Relaxed structures: amorphous SiO2/HfO2 with an oxide layer of 75% Ce and 25% Y

Each slab has the added oxide between SiO2 below and HfO2 above. Learned potentials melted, quenched and relaxed it. DFT then relaxed only its middle, for up to 12 steps.

A slab (Ce6Hf24O111Si24Y2), relaxed in r2SCAN:
167
Lattice="10.5 0 0 0 10.5 0 0 0 30" pbc="T T F"
O 0.204 5.249 5.457
O 2.096 7.242 5.59
O 9.776 2.42 5.712
O 10 7.893 5.813
O 7.37 8.236 5.795
O 7.091 1.838 5.858
O 4.869 7.239 5.926
O 8.949 10.359 5.921
Si 0.604 6.722 6.078
Si 8.625 1.405 6.344
Si 10.411 3.842 6.294
Si 3.409 7.758 6.435
Si 8.78 8.806 6.394
O 4.255 3.054 6.462
O 3.461 9.398 6.46
Si 6.324 7.329 6.648
Si 5.748 2.313 6.745
O 7.015 5.874 6.837
O 1.421 3.504 6.877
O 9.135 4.276 7.207
O 5.224 0.851 7.266
Si 2.862 2.906 7.384
Si 3.783 0.12 7.491
O 2.651 1.291 7.453
O 6.499 3.457 7.617
Si 7.624 4.631 7.661
O 0.657 6.54 7.695
O 3.221 7.095 7.913
O 8.755 1.414 7.987
O 8.639 8.682 8.043
O 6.136 8.044 8.112
Si 1.826 6.92 8.737
O 3.176 3.6 8.842
Si 7.291 8.768 9.002
O 3.758 9.966 8.952
O 7.843 4.937 9.225
O 7.026 10.352 9.25
Si 8.155 1.098 9.444
O 1.601 8.354 9.457
O 1.826 5.634 9.772
O 0.956 2.944 9.983
Si 2.169 4.046 10.015
Si 2.594 9.518 10.046
O 7.405 2.386 10.082
O 9.575 0.912 10.273
O 1.695 0.328 10.413
O 7.395 8.158 10.444
Si 7.278 3.981 10.462
O 5.683 4.309 10.639
Si 0.55 1.489 10.682
O 3.087 3.893 11.365
O 3.244 8.778 11.383
O 4.173 6.246 11.562
Si 4.516 4.65 11.697
O 8.018 4.235 11.889
Si 7.486 8.528 12.014
O 0.575 1.897 12.238
Si 3.268 7.385 12.248
O 8.934 9.234 12.307
O 7.552 6.974 12.489
O 1.746 6.893 12.611
O 6.402 9.36 12.822
O 4.955 4.143 13.176
Ce 7.863 5.446 13.679
O 3.882 7.607 13.744
O 0.545 8.956 13.722
Si 9.529 9.623 13.757
Si 0.783 7.284 13.857
O 9.889 6.536 13.992
O 9.479 0.685 14.135
Ce 0.265 2.381 14.232
Ce 3.735 2.554 14.294
O 1.981 3.608 14.347
O 2.156 1.034 14.487
O 6.317 7.037 14.742
O 8.691 8.918 14.996
Y 6.434 9.336 15.009
O 4.923 0.624 15.148
Si 4.74 7.011 15.06
O 9.375 4.128 15.164
Ce 2.638 9.559 15.323
O 1.484 7.343 15.362
O 4.31 5.659 15.823
O 7.042 4.687 15.94
O 4.522 8.357 15.949
O 0.666 9.692 16.437
O 4.008 2.832 16.487
Si 8.582 4.568 16.513
Ce 10.092 8.061 16.602
Hf 5.304 4.332 17.009
O 6.701 10.13 17.127
Hf 5.136 0.954 17.167
O 8.795 6.098 17.167
O 3.239 10.251 17.164
O 6.346 2.607 17.349
O 8.922 3.61 17.738
O 4.037 4.671 18.63
O 8.967 8.291 18.637
O 1.173 4.724 18.843
O 6.595 4.828 18.765
O 1.123 8.226 18.751
O 8.853 1.032 18.863
O 3.855 1.208 18.88
O 6.445 8.065 18.95
O 3.727 8.227 18.934
O 1.2 1.078 18.953
Hf 7.678 2.664 18.999
Y 2.507 2.917 19.031
Ce 2.573 6.451 19.003
Hf 7.744 6.547 19.047
O 6.333 1.019 19.141
Hf 7.619 9.883 19.12
Hf 2.561 9.977 19.134
O 9.298 6.282 20.262
Hf 10.317 1.144 20.376
O 9.252 3.045 20.373
Hf 5.239 4.681 20.448
Hf 10.39 8.213 20.4
Hf 0.015 4.604 20.494
Hf 5.109 8.181 20.486
Hf 5.008 1.255 20.585
O 4.055 6.358 20.65
O 9.221 9.851 20.627
O 4.009 3.038 20.683
O 3.955 9.963 20.688
O 6.559 2.963 20.829
O 1.243 2.919 20.91
O 6.612 6.377 20.886
O 1.27 6.455 20.89
O 1.26 9.823 20.861
O 6.534 9.785 20.915
O 0.151 1.152 22.565
O 5.399 1.151 22.566
O 0.15 4.65 22.562
O 5.399 4.651 22.568
O 0.149 8.157 22.564
O 5.4 8.15 22.564
O 7.929 1.149 22.765
O 2.679 1.155 22.759
O 7.926 4.648 22.761
O 2.678 4.654 22.761
O 2.678 8.156 22.756
O 7.928 8.152 22.763
Hf 1.564 2.904 23.047
Hf 1.564 6.406 23.045
Hf 6.814 6.4 23.049
Hf 1.561 9.906 23.045
Hf 6.813 2.898 23.051
Hf 6.813 9.901 23.05
Hf 9.401 4.649 24.148
Hf 4.147 8.154 24.148
Hf 4.147 1.152 24.151
Hf 9.401 1.15 24.153
Hf 4.15 4.653 24.152
Hf 9.4 8.153 24.151
O 0.195 2.904 24.521
O 5.444 2.901 24.524
O 0.196 6.405 24.518
O 5.446 6.405 24.524
O 0.192 9.906 24.52
O 5.438 9.901 24.518
O 3.002 2.905 24.576
O 8.254 2.901 24.578
O 3.004 6.406 24.571
O 8.256 6.4 24.573
O 2.997 9.905 24.575
O 8.249 9.901 24.583

A slab (Ce6Hf24O111Si24Y2), relaxed in r2SCAN:
167
Lattice="10.5 0 0 0 10.5 0 0 0 30" pbc="T T F"
O 7.592 0.254 5.504
O 5.003 0.852 5.494
O 8.409 8.034 5.509
O 10.147 10.115 5.73
O 2.281 0.068 5.78
O 4.732 4.597 5.944
O 7.334 5.437 5.881
O 6.743 2.852 6.05
Si 8.635 9.6 6.032
Si 6.46 1.243 6.164
O 3.147 2.494 6.247
O 2.041 4.934 6.218
Si 3.574 0.929 6.293
O 9.927 5.965 6.314
Si 8.407 6.592 6.34
Si 6.264 4.363 6.499
Si 3.355 4.049 6.632
Si 0.918 10.482 6.678
Si 0.693 5.272 7.085
O 0.814 1.424 7.401
O 8.428 9.501 7.641
O 3.861 0.274 7.768
O 6.341 0.931 7.757
O 0.218 3.897 7.75
O 7.872 6.981 7.832
O 5.873 8.886 7.948
O 0.94 9.397 7.882
O 6.105 4.55 8.131
O 3.555 4.084 8.258
O 1.153 6.205 8.313
Si 7.405 8.448 8.336
Si 5.293 10.36 8.409
Si 0.314 2.493 8.491
O 9.287 2.164 8.884
Si 4.897 4.13 9.172
Si 0.741 9.463 9.524
O 1.278 2.508 9.801
O 5.315 2.752 9.866
Si 0.977 6.534 9.871
O 9.94 10.396 9.949
O 0.292 7.985 10.018
O 7.342 8.479 9.975
O 5.124 10.46 10.003
O 4.863 5.375 10.135
Si 9.09 1.253 10.252
O 2.141 9.812 10.253
O 10.396 5.492 10.486
O 2.477 6.551 10.515
O 7.519 1.329 10.662
O 4.816 7.823 10.923
Si 4.003 6.41 10.98
Si 6.257 2.286 11.139
Ce 8.431 5.19 11.3
Si 6.429 8.13 11.319
Si 1.028 2.273 11.406
O 9.912 1.959 11.491
Ce 3.735 10.416 11.643
O 6.866 3.688 11.773
O 7.117 6.721 11.815
O 2.09 1.255 12.04
O 5.191 1.783 12.244
O 1.225 3.619 12.265
O 4.116 5.714 12.455
O 6.25 9.172 12.522
O 9.572 5.061 13.056
O 1.644 5.959 13.191
Si 0.634 4.723 13.258
Y 5.219 3.777 13.774
Si 3.171 6.175 13.756
O 3.309 7.77 13.899
O 4.016 10.321 14.009
O 6.958 2.561 14.456
Y 5.96 9.066 14.749
O 3.727 2.507 14.845
O 0.757 4.195 14.822
O 3.797 5.175 14.83
O 0.297 9.7 14.905
O 6.897 7.18 15.117
Si 3.984 0.945 15.164
O 7.897 10.177 15.277
Ce 2.233 8.769 15.562
O 1.172 6.82 15.709
Si 9.436 9.853 15.821
O 2.619 0.619 16.052
O 5.298 0.717 16.094
Si 0.654 5.382 16.081
Ce 7.31 1.917 16.223
Ce 1.639 2.527 16.305
O 6.37 4.417 16.275
O 4.233 8.455 16.346
O 9.583 5.057 16.516
Hf 7.471 6.038 16.494
O 9.672 0.892 16.568
O 9.38 8.439 16.656
O 1.722 4.552 17.022
Ce 4.605 4.6 17.939
O 5.958 6.535 17.878
O 3.163 2.534 18.057
O 5.83 2.524 18.103
O 0.488 2.698 18.223
O 8.464 2.803 18.267
O 3.337 6.402 18.273
O 0.521 9.798 18.328
O 5.782 9.821 18.301
O 0.429 6.344 18.4
O 8.43 6.297 18.379
Hf 4.524 8.143 18.415
O 3.232 9.812 18.377
Hf 4.579 0.937 18.62
Hf 9.791 8.111 18.638
O 8.482 9.89 18.551
Hf 9.808 0.972 18.725
Hf 9.815 4.575 18.684
O 6.017 4.581 19.698
Hf 1.977 2.797 19.833
Hf 7.112 2.788 19.828
Hf 1.953 6.303 19.813
Hf 7.076 6.343 19.884
Hf 1.892 9.764 19.875
Hf 7.073 9.773 19.904
O 5.95 7.998 20.015
O 0.805 1.069 20.125
O 5.983 1.058 20.132
O 0.774 4.489 20.053
O 3.293 4.477 20.142
O 0.786 8.053 20.121
O 3.347 1.112 20.277
O 8.528 1.171 20.334
O 8.528 4.537 20.285
O 3.305 8.042 20.251
O 8.505 8.017 20.306
O 2.158 2.804 21.952
O 7.406 2.807 21.963
O 2.155 6.308 21.956
O 7.402 6.31 21.968
O 2.153 9.799 21.952
O 7.4 9.803 21.965
O 4.685 6.303 22.15
O 4.686 2.803 22.153
O 9.933 2.805 22.157
O 9.931 6.305 22.157
O 4.682 9.801 22.158
O 9.929 9.8 22.161
Hf 3.573 1.052 22.435
Hf 8.821 1.052 22.446
Hf 3.571 4.552 22.434
Hf 8.819 4.553 22.449
Hf 3.568 8.051 22.437
Hf 8.815 8.053 22.451
Hf 0.911 2.801 23.54
Hf 6.156 2.801 23.546
Hf 0.906 6.301 23.542
Hf 6.15 6.302 23.55
Hf 0.909 9.799 23.541
Hf 6.154 9.801 23.55
O 2.204 1.049 23.905
O 7.451 1.054 23.918
O 2.204 4.548 23.909
O 7.45 4.55 23.924
O 2.204 8.054 23.916
O 7.451 8.057 23.929
O 5.009 1.053 23.969
O 10.264 1.053 23.969
O 5.007 4.555 23.966
O 10.263 4.555 23.971
O 5.007 8.049 23.969
O 10.262 8.049 23.973

A slab (Ce6Hf24O111Si24Y2), relaxed in r2SCAN:
167
Lattice="10.5 0 0 0 10.5 0 0 0 30" pbc="T T F"
O 1.678 7.81 5.454
O 2.26 10.498 5.686
O 1.025 2.388 5.896
O 9.948 6.637 5.919
O 1.518 5.007 5.951
O 4.038 8.484 6.106
O 7.526 5.428 6.225
Si 1.042 6.544 6.235
Si 2.509 8.99 6.212
Si 2.102 1.363 6.562
O 3.497 2.172 6.551
O 5.747 3.474 6.626
O 9.637 4.157 6.644
O 5.216 6.1 6.586
O 5.687 0.768 6.712
Si 0.705 3.779 6.671
Si 9.001 5.64 6.773
Si 6.244 4.941 7.072
Si 4.938 7.596 7.114
Si 4.978 2.168 7.166
O 6.199 8.6 7.386
O 1.365 6.654 7.834
O 2.074 9.091 7.764
Si 6.011 10.142 7.853
O 1.629 1.094 8.11
O 0.963 3.523 8.273
O 8.922 6.267 8.265
O 7.383 0.137 8.521
O 4.189 7.248 8.482
O 9.574 1.588 8.57
O 6.573 4.87 8.679
O 4.911 2.234 8.809
Si 1.471 7.997 8.76
Si 0.591 2.062 8.913
O 4.709 10.22 8.879
O 10.448 8.305 9.187
Si 8.236 1.189 9.389
O 7.475 2.59 9.56
Si 9.294 7.195 9.553
Si 4.497 1.003 9.847
Si 7.029 4.036 9.98
Si 3.955 7.367 10.052
O 7.85 7.73 10.114
O 2.417 7.906 10.104
O 0.772 2.295 10.477
O 5.221 8.2 10.627
O 3.149 0.906 10.658
O 10.038 6.328 10.71
O 8.602 0.539 10.812
O 3.97 5.878 10.757
O 8.12 4.703 10.909
O 5.72 1.14 10.96
O 5.715 3.808 11.138
Si 6.678 7.808 11.255
Si 5.011 5.262 11.815
Si 9.323 5.367 11.804
O 6.288 6.26 11.856
Si 0.555 2.743 12.005
Si 5.722 2.271 12.094
Si 9.341 0.21 12.204
O 10.291 4.138 12.184
O 10.164 9.336 12.19
O 10.296 1.464 12.632
O 7.127 8.505 12.585
Ce 2.779 0.26 12.804
O 7.095 2.377 12.927
O 1.913 2.818 12.851
O 3.958 9.408 12.945
O 4.451 2.17 13.022
O 8.928 6.22 13.107
O 4.546 4.934 13.279
O 8.371 0.162 13.503
Ce 10.054 8.212 14.072
Si 7.533 1.383 14.173
Y 6.797 6.946 14.152
O 1.317 9.588 14.341
Ce 3.239 3.447 14.468
O 6.261 0.715 14.898
O 8.448 2.189 15.246
O 0.962 6.843 15.202
O 2.995 1.323 15.264
O 8.279 7.99 15.307
O 7.133 5.134 15.436
O 3.196 5.324 15.743
O 5.365 7.108 15.825
O 4.804 3.242 16.023
O 9.776 9.839 16.084
Si 1.722 5.843 16.222
Ce 1.583 10.121 16.329
O 0.888 4.411 16.418
O 3.619 9.39 16.449
Ce 4.903 1.011 16.496
Hf 5.441 5.152 16.522
O 0.611 1.546 16.842
Y 8.768 4.737 16.829
Hf 9.064 1.244 16.92
O 9.486 6.752 17.31
Hf 8.599 8.538 17.292
Hf 4.846 8.175 17.53
O 6.915 1.381 17.559
O 1.888 6.545 17.714
O 6.749 8.545 17.805
O 6.854 4.73 18.026
O 9.423 2.84 18.084
Hf 1.081 3.114 18.092
O 4.636 6.187 18.067
O 4.832 10.275 18.415
O 8.949 10.357 18.365
O 2.665 1.442 18.648
O 1.123 9.145 18.658
O 10.31 4.875 18.838
O 2.775 4.118 18.937
Hf 0.257 6.847 18.953
O 3.631 8.115 19.35
Hf 3.239 6.066 19.528
O 9.317 8.087 19.542
Ce 6.5 0.949 19.637
Hf 2.938 9.959 19.69
O 5.096 2.927 19.803
Hf 6.453 4.478 20.013
O 0.879 2.828 20.13
O 7.712 2.84 20.148
Hf 9.989 9.863 20.053
Hf 3.163 2.557 20.27
Hf 9.514 3.71 20.278
O 1.403 6.257 20.495
O 8.244 5.342 20.591
O 4.804 5.58 20.634
O 1.268 0.227 20.651
O 8.314 0.336 20.679
O 4.308 0.692 20.654
O 2.95 4.324 22.247
O 6.452 4.324 22.248
O 9.952 4.326 22.25
O 2.952 9.574 22.235
O 6.449 9.576 22.236
O 9.952 9.579 22.234
O 2.951 1.6 22.43
O 6.451 1.601 22.434
O 9.951 1.605 22.432
O 2.952 6.848 22.441
O 6.452 6.849 22.44
O 9.952 6.851 22.43
Hf 1.2 0.486 22.718
Hf 4.7 0.484 22.716
Hf 8.201 0.487 22.717
Hf 1.2 5.734 22.73
Hf 4.701 5.734 22.732
Hf 8.202 5.733 22.732
Hf 2.951 3.066 23.826
Hf 6.451 3.066 23.828
Hf 9.952 3.067 23.83
Hf 2.952 8.322 23.823
Hf 6.452 8.323 23.822
Hf 9.952 8.321 23.817
O 1.201 1.917 24.248
O 4.699 1.918 24.246
O 1.202 4.36 24.203
O 4.7 4.359 24.201
O 8.2 4.359 24.204
O 1.2 9.612 24.188
O 4.699 9.613 24.189
O 8.198 9.612 24.186
O 8.201 1.917 24.25
O 1.197 7.172 24.252
O 4.702 7.173 24.255
O 8.205 7.173 24.252

A slab (Ce6Hf24O111Si24Y2), relaxed in r2SCAN:
167
Lattice="10.5 0 0 0 10.5 0 0 0 30" pbc="T T F"
O 0.426 2.668 5.425
O 3.056 2.138 5.547
O 5.72 2.302 5.49
O 8.345 2.953 5.578
O 6.562 4.777 6.056
Si 6.883 3.196 6.185
Si 4.426 1.811 6.338
Si 9.728 3.36 6.286
Si 1.737 2.535 6.381
O 10.031 4.957 6.411
O 4.343 6.039 6.38
O 3.531 8.483 6.458
O 1.696 6.511 6.559
O 4.562 0.267 6.715
Si 3.181 6.99 6.96
O 1.871 3.975 7.149
Si 5.746 5.693 7.105
Si 0.891 5.282 7.251
O 1.403 1.349 7.457
O 6.633 6.939 7.593
Si 4.098 9.515 7.581
O 4.299 2.592 7.761
O 6.863 2.815 7.78
O 9.836 2.84 7.84
O 9.449 0.381 8.315
Si 0.095 1.511 8.413
O 5.412 4.876 8.466
O 5.341 8.984 8.47
Si 5.512 3.273 8.58
O 3.284 7.019 8.595
O 7.892 8.933 8.642
O 2.936 9.624 8.733
O 0.522 5.616 8.789
Si 6.588 8.017 8.797
Si 8.668 10.081 9.504
Si 2.744 8.242 9.584
O 0.625 1.58 9.928
O 5.496 2.936 10.148
O 1.276 7.755 10.056
O 7.87 0.843 10.244
Si 0.651 6.263 10.224
O 6.434 7.363 10.267
O 9.386 9.351 10.756
O 9.677 6.334 10.853
O 3.506 8.621 10.953
O 1.509 5.303 11.178
Si 0.846 1.354 11.504
Si 5.217 3.766 11.515
O 3.672 4.144 11.63
O 6.101 5.119 11.643
Si 8.195 1.542 11.676
Si 6.412 6.703 11.739
O 1.831 0.073 11.841
O 8.024 3.058 11.974
O 4.48 0.298 12.126
O 9.8 1.123 12.123
O 1.503 2.699 12.063
Si 3.234 9.733 12.102
Si 2.148 4.192 12.159
Si 9.371 6.315 12.435
O 7.845 6.937 12.49
O 7.149 0.658 12.726
O 5.521 2.733 12.729
O 5.369 7.476 12.687
Si 5.549 1.137 13.022
Ce 9.342 9.356 12.971
O 9.574 4.971 13.237
O 10.304 7.383 13.251
O 3.261 8.82 13.464
O 1.995 4.64 13.681
Si 4.473 7.8 13.976
Y 7.826 3.911 14.072
O 0.369 10.052 14.216
O 5.197 0.997 14.576
O 6.202 5.131 14.686
O 3.865 6.439 14.699
O 8.441 9.304 14.941
Ce 0.8 5.699 15.058
O 5.138 8.591 15.223
O 7.975 2.124 15.361
Si 4.835 5.242 15.511
O 4.148 3.804 15.76
O 9.476 4.501 15.759
Ce 7.017 0.251 15.855
O 1.225 2.102 16.001
O 1.48 7.79 15.999
Y 3.505 1.831 16.244
Ce 0.142 9.537 16.191
Ce 9.969 2.701 16.726
Ce 3.492 8.345 16.778
O 1.532 5.074 16.854
O 5.029 6.019 16.949
O 2.154 10.234 16.936
O 5.161 0.294 17.025
O 9.012 0.37 17.029
O 3.064 7.05 18.444
O 3.463 1.629 18.561
O 0.124 1.445 18.737
O 7.1 1.475 18.714
O 10.327 4.067 18.702
O 7.097 4.21 18.721
O 7.178 6.721 18.722
O 10.44 6.652 18.709
O 0.091 9.418 18.705
O 7.064 9.486 18.749
O 3.579 4.44 18.853
Hf 1.715 5.487 18.863
Hf 5.448 5.47 18.856
O 3.654 9.488 18.86
Hf 1.853 0.276 19.053
Hf 5.371 0.29 19.065
Hf 8.79 0.264 19.104
Hf 8.775 5.542 19.191
Hf 3.549 2.96 20.238
O 5.183 6.976 20.21
Hf 7.026 8.109 20.243
Hf 0.082 2.825 20.319
Hf 7.038 2.871 20.269
Hf 0.045 8.052 20.264
Hf 3.459 8.063 20.305
O 1.863 1.717 20.529
O 8.821 1.734 20.526
O 5.251 1.768 20.451
O 1.757 6.919 20.522
O 1.705 4.246 20.627
O 8.795 6.965 20.629
O 5.366 4.261 20.698
O 1.791 9.494 20.686
O 5.353 9.479 20.74
O 8.814 9.467 20.7
O 8.777 4.255 20.767
O 0.044 3.101 22.398
O 3.546 3.101 22.395
O 7.054 3.099 22.398
O 7.049 8.348 22.39
O 0.044 8.352 22.387
O 3.545 8.353 22.388
O 0.044 0.379 22.582
O 3.548 0.379 22.584
O 7.047 0.376 22.579
O 0.042 5.626 22.59
O 3.543 5.625 22.591
O 7.046 5.625 22.59
Hf 1.792 4.512 22.881
Hf 5.295 4.513 22.882
Hf 8.794 4.508 22.885
Hf 1.794 9.765 22.868
Hf 5.296 9.762 22.872
Hf 8.795 9.759 22.868
Hf 0.044 1.844 23.977
Hf 3.547 1.848 23.977
Hf 7.048 1.841 23.977
Hf 0.043 7.1 23.974
Hf 3.542 7.101 23.974
Hf 7.045 7.098 23.977
O 1.791 8.392 24.34
O 5.291 8.393 24.346
O 8.795 8.391 24.346
O 1.795 0.697 24.396
O 5.299 0.697 24.4
O 8.793 0.692 24.398
O 1.796 3.139 24.352
O 5.294 3.139 24.352
O 8.795 3.136 24.36
O 8.792 5.949 24.407
O 1.792 5.951 24.404
O 5.294 5.953 24.404

A slab (Ce6Hf24O111Si24Y2), relaxed in r2SCAN:
167
Lattice="10.5 0 0 0 10.5 0 0 0 30" pbc="T T F"
O 8.34 2.939 5.447
O 9.342 5.638 5.686
O 2.795 9.296 5.877
O 4.373 0.968 6.035
O 0.444 3.66 6.045
O 0.24 7.899 6.01
Si 9.357 4.074 6.133
O 2.63 5.498 6.151
O 7.881 7.636 6.407
O 5.598 9.187 6.457
O 5.832 3.13 6.575
Si 9.432 7.019 6.554
Si 4.148 9.952 6.582
O 2.979 3.093 6.652
O 5.072 6.774 6.745
Si 1.552 8.604 6.75
Si 1.805 4.212 6.777
Si 4.413 2.364 6.883
Si 7.42 2.819 6.855
Si 6.339 7.835 7.021
Si 3.541 6.37 7.199
O 8.438 3.956 7.531
O 2.469 7.542 7.614
O 0.802 9.751 7.613
O 7.462 1.465 7.788
O 9.897 6.681 8.094
O 1.189 4.68 8.233
O 3.784 10.035 8.175
O 4.423 2.023 8.472
O 3.766 5.393 8.474
O 6.7 7.83 8.599
O 9.77 1.144 8.839
Si 0.62 0.262 8.853
O 1.883 1.278 8.853
Si 3.447 0.871 9.036
Si 0.252 5.694 9.095
Si 8.202 1.289 9.243
O 5.864 4.351 9.597
O 1.347 6.624 9.832
Si 4.577 5.303 9.909
O 7.584 10.496 9.908
O 7.921 2.609 10.055
O 9.692 5.064 10.182
Si 6.561 7.536 10.171
O 5.132 6.805 10.33
O 0.588 9.929 10.275
O 3.775 0.512 10.57
Si 6.637 3.372 10.65
O 7.811 6.753 10.805
O 5.594 2.297 11.199
O 3.853 4.779 11.259
O 6.498 8.817 11.291
Si 8.613 5.401 11.361
Si 1.474 6.798 11.421
Si 7.604 10.109 11.465
O 7.418 4.339 11.668
Si 0.13 9.37 11.744
Si 4.344 1.429 11.795
O 8.975 9.343 11.786
O 2.806 7.499 11.948
O 0.246 7.745 11.867
O 1.185 5.326 11.994
O 3.219 2.494 12.255
O 7.422 0.728 12.55
Si 3.779 3.956 12.714
Ce 4.466 8.558 12.746
O 4.811 0.428 12.933
O 9.037 5.79 12.854
O 0.882 9.913 13.035
O 5.634 6.913 13.392
Y 7.822 7.587 13.376
O 5.155 3.801 13.514
Si 1.131 4.902 13.544
O 2.727 4.581 13.817
O 0.083 3.76 13.898
Ce 6.673 1.446 14.52
O 0.767 6.149 14.547
O 9.17 8.803 14.518
O 6.343 9.283 14.484
O 3.707 9.078 14.631
Ce 0.767 8.489 14.889
O 7.542 3.586 14.996
Hf 9.184 4.756 15.022
Y 5.905 5.253 14.995
O 7.868 6.359 15.194
Si 5.034 9.376 15.543
O 7.993 0.602 15.794
O 5.135 0.445 16.019
O 2.269 7.593 16.15
O 4.418 4.895 16.516
Ce 8.026 9.054 16.491
Ce 2.347 5.654 16.607
O 5.347 8.188 16.578
O 10.228 4.641 16.659
O 10.111 8.302 16.731
O 6.264 2.966 18.28
O 6.48 9.656 18.285
Ce 5.037 1.116 18.435
O 3.682 2.969 18.437
O 1.076 6.287 18.364
O 6.236 6.311 18.414
O 8.999 9.864 18.425
O 0.995 2.769 18.459
O 3.657 6.348 18.46
O 3.806 9.734 18.48
O 1.003 9.91 18.521
O 9.007 2.766 18.552
O 9.045 6.392 18.586
Hf 10.224 4.506 18.73
Hf 5.037 4.601 18.706
Hf 5.097 8.045 18.721
Hf 10.37 8.072 18.811
Hf 10.37 1.111 18.945
Hf 2.4 2.851 20.007
Hf 7.602 2.852 19.974
Hf 7.622 6.312 20
Hf 2.454 9.841 20.005
Hf 7.661 9.823 20.018
O 6.546 1.071 20.08
Hf 2.401 6.321 20.067
O 1.244 4.592 20.19
O 6.484 4.571 20.215
O 1.308 8.058 20.234
O 6.518 8.086 20.229
O 1.27 1.105 20.369
O 3.772 1.096 20.39
O 3.808 4.619 20.436
O 9.003 4.569 20.435
O 3.825 8.053 20.445
O 9.078 8.175 20.441
O 9.057 1.026 20.484
O 2.654 2.838 22.132
O 7.905 2.838 22.123
O 2.655 6.337 22.134
O 7.906 6.337 22.122
O 2.654 9.84 22.133
O 7.905 9.839 22.123
O 5.18 2.833 22.328
O 10.432 2.835 22.323
O 5.18 6.333 22.326
O 10.433 6.335 22.321
O 5.179 9.834 22.328
O 10.431 9.833 22.324
Hf 4.066 1.084 22.62
Hf 9.319 1.084 22.608
Hf 4.066 4.583 22.619
Hf 9.319 4.584 22.607
Hf 4.068 8.083 22.618
Hf 9.319 8.084 22.607
Hf 1.401 2.833 23.715
Hf 6.656 2.833 23.71
Hf 1.401 6.333 23.715
Hf 6.655 6.332 23.709
Hf 1.402 9.833 23.716
Hf 6.656 9.832 23.71
O 0.255 1.084 24.136
O 2.696 1.087 24.092
O 5.509 1.083 24.141
O 7.949 1.086 24.08
O 0.254 4.585 24.137
O 2.696 4.584 24.091
O 5.508 4.583 24.14
O 7.948 4.586 24.078
O 0.254 8.082 24.137
O 2.696 8.086 24.089
O 5.508 8.082 24.141
O 7.948 8.085 24.077
